Relaxed surfaces of Te4SnBi (P-3m1)

Miller indices refer to the conventional cell with roughly a = 4.4 Å, c = 25.0 Å. A slab's termination, or an adsorbate's site, needn't be the most stable one. Unless it was free, the lattice is the bulk crystal's, which may come from another functional.

A (0001) slab (2 Bi, 2 Sn and 8 Te atoms), relaxed in r2SCAN with the first 6 atoms held:
12
Lattice="4.4088 0 0 -2.2044 3.8181 0 0 0 36.0709" pbc="T T F"
Sn 2.204 1.273 12.877
Te 0 0 14.77
Sn 0 2.545 16.663
Te 2.204 1.273 18.52
Bi 0 0 20.605
Te 0 2.545 22.31
Te 2.204 1.273 7.262
Bi 0 0 8.941
Te 0 2.545 11.042
Te 2.204 1.273 25.231
Te 0 0 26.976
Te 0 2.545 28.681

A (01-14) slab (8 Bi, 8 Sn and 32 Te atoms), relaxed in r2SCAN with the first 24 atoms held:
48
Lattice="4.4088 0 0 0 29.0296 0 0 0 24.9264" pbc="T T F"
Te 2.204 17.931 10.477
Te 2.204 22.493 10.648
Te 0 10.367 10.666
Bi 0 20.05 10.663
Te 2.204 12.506 10.84
Sn 0 24.741 10.753
Te 2.204 27.021 10.84
Sn 0 0.271 10.926
Te 2.204 2.52 11.031
Bi 0 4.962 11.017
Te 0 14.645 11.013
Te 2.204 7.082 11.202
Te 0 19.939 13.724
Te 2.204 12.376 13.913
Bi 2.204 22.059 13.91
Te 0 24.501 13.895
Sn 2.204 26.75 14
Te 0 0 14.087
Te 0 14.515 14.087
Sn 2.204 2.279 14.173
Te 0 4.528 14.278
Bi 2.204 6.971 14.264
Te 2.204 16.653 14.26
Te 0 9.09 14.449
Te 0 15.752 7.291
Te 2.204 8.424 7.546
Bi 2.204 17.675 7.497
Te 0 20.39 7.456
Sn 2.204 22.381 7.65
Te 0 10.387 7.838
Te 0 24.938 7.775
Te 0 0.413 7.89
Te 2.204 12.646 7.896
Sn 2.204 27.044 7.858
Te 0 4.924 8.03
Bi 2.204 2.723 8.07
Te 2.204 22.097 16.896
Bi 0 24.298 16.856
Te 0 14.375 17.03
Te 2.204 26.607 17.036
Te 2.204 16.634 17.089
Sn 0 29.006 17.069
Te 2.204 2.083 17.152
Sn 0 4.64 17.277
Bi 0 9.346 17.429
Te 0 18.597 17.381
Te 2.204 6.631 17.47
Te 2.204 11.269 17.636

A (01-13) slab (12 Bi, 12 Sn and 48 Te atoms), relaxed in r2SCAN with the first 26 atoms held:
72
Lattice="8.8175 0 0 -2.2044 27.2153 0 0 0 24.8504" pbc="T T F"
Te 2.204 1.607 10.693
Te 6.613 1.607 10.693
Sn 0 3.86 11.051
Sn 4.409 3.86 11.051
Te 2.204 6.08 11.424
Te 6.613 6.08 11.424
Bi 0 8.507 11.701
Bi 4.409 8.507 11.701
Te 0 13.915 11.998
Te 4.409 13.915 11.998
Te 2.204 10.589 12.138
Te 6.613 10.589 12.138
Te 2.204 16.018 12.425
Te 6.613 16.018 12.425
Te 2.204 21.447 12.712
Te 6.613 21.447 12.712
Te 0 18.121 12.853
Te 4.409 18.121 12.853
Bi 0 23.529 13.149
Bi 4.409 23.529 13.149
Te 2.204 25.956 13.426
Te 6.613 25.956 13.426
Sn 2.204 0.961 13.799
Sn 6.613 0.961 13.799
Te 0 3.214 14.157
Te 4.409 3.214 14.157
Te -2.178 27.067 7.324
Sn 6.85 1.994 7.772
Sn 2.059 2.062 7.788
Te 0.015 4.21 7.922
Te 4.388 4.448 8.062
Bi 2.374 6.728 8.474
Bi 6.606 6.773 8.553
Te 4.427 8.889 8.599
Te 2.274 12.448 8.619
Te 6.664 12.426 8.632
Te 0.027 8.873 8.689
Te 0.326 14.376 9.174
Te 4.732 14.366 9.176
Te 2.271 16.63 9.517
Te 6.687 16.623 9.516
Te -0.025 19.602 9.47
Te 4.379 19.576 9.498
Bi 6.585 21.531 9.772
Bi 2.187 21.553 9.77
Te 4.379 24.275 9.995
Te -0.028 24.248 10.083
Sn 6.584 26.376 10.143
Sn 2.189 26.174 10.355
Sn 2.219 5.862 14.495
Sn 6.642 5.66 14.707
Te 4.437 7.788 14.767
Te 0.03 7.761 14.855
Bi 2.221 10.483 15.08
Bi 6.642 10.505 15.078
Te 2.138 15.406 15.333
Te 6.539 15.413 15.334
Te 4.434 12.434 15.381
Te 0.03 12.46 15.353
Te -0.323 17.671 15.675
Te 4.083 17.66 15.677
Te 2.135 19.588 16.232
Te 6.563 19.61 16.219
Te 4.381 23.163 16.162
Te -0.018 23.148 16.252
Bi 6.62 25.263 16.298
Bi 2.034 25.308 16.377
Te 2.225 0.373 16.788
Te 6.598 0.611 16.929
Sn 4.554 2.759 17.062
Sn 8.58 2.827 17.078
Te 6.587 4.97 17.527

A (01-12) slab (6 Bi, 6 Sn and 24 Te atoms), relaxed in r2SCAN with the first 14 atoms held:
36
Lattice="4.4088 0 0 0 25.8415 0 0 0 25.096" pbc="T T F"
Te 0 14.947 10.571
Te 2.204 18.262 10.878
Te 0 4.335 11.189
Bi 0 20.267 11.59
Bi 2.204 6.703 11.789
Te 2.204 22.635 12.189
Te 0 8.707 12.501
Te 2.204 12.023 12.808
Sn 0 24.785 12.857
Te 2.204 1.128 13.513
Te 0 14.049 13.513
Sn 0 3.313 14.17
Te 2.204 16.075 14.218
Te 0 19.391 14.525
Te 0 16.942 7.298
Te 2.204 3.168 7.518
Bi 2.204 18.764 7.938
Bi 0 5.202 8.374
Te 0 21.42 8.643
Te 2.204 7.478 8.991
Sn 2.204 23.394 9.225
Te 0 10.874 9.344
Te 0 25.718 9.88
Te 2.204 12.729 10.036
Sn 2.204 2.008 10.18
Te 2.204 5.364 14.951
Bi 2.204 21.452 14.974
Bi 0 8.242 15.398
Te 0 23.751 15.921
Te 2.204 10.147 15.952
Sn 2.204 25.832 16.22
Te 0 13.119 16.367
Te 2.204 15.284 16.95
Te 0 2.346 17.2
Sn 2.204 4.292 17.636
Te 0 17.093 17.734
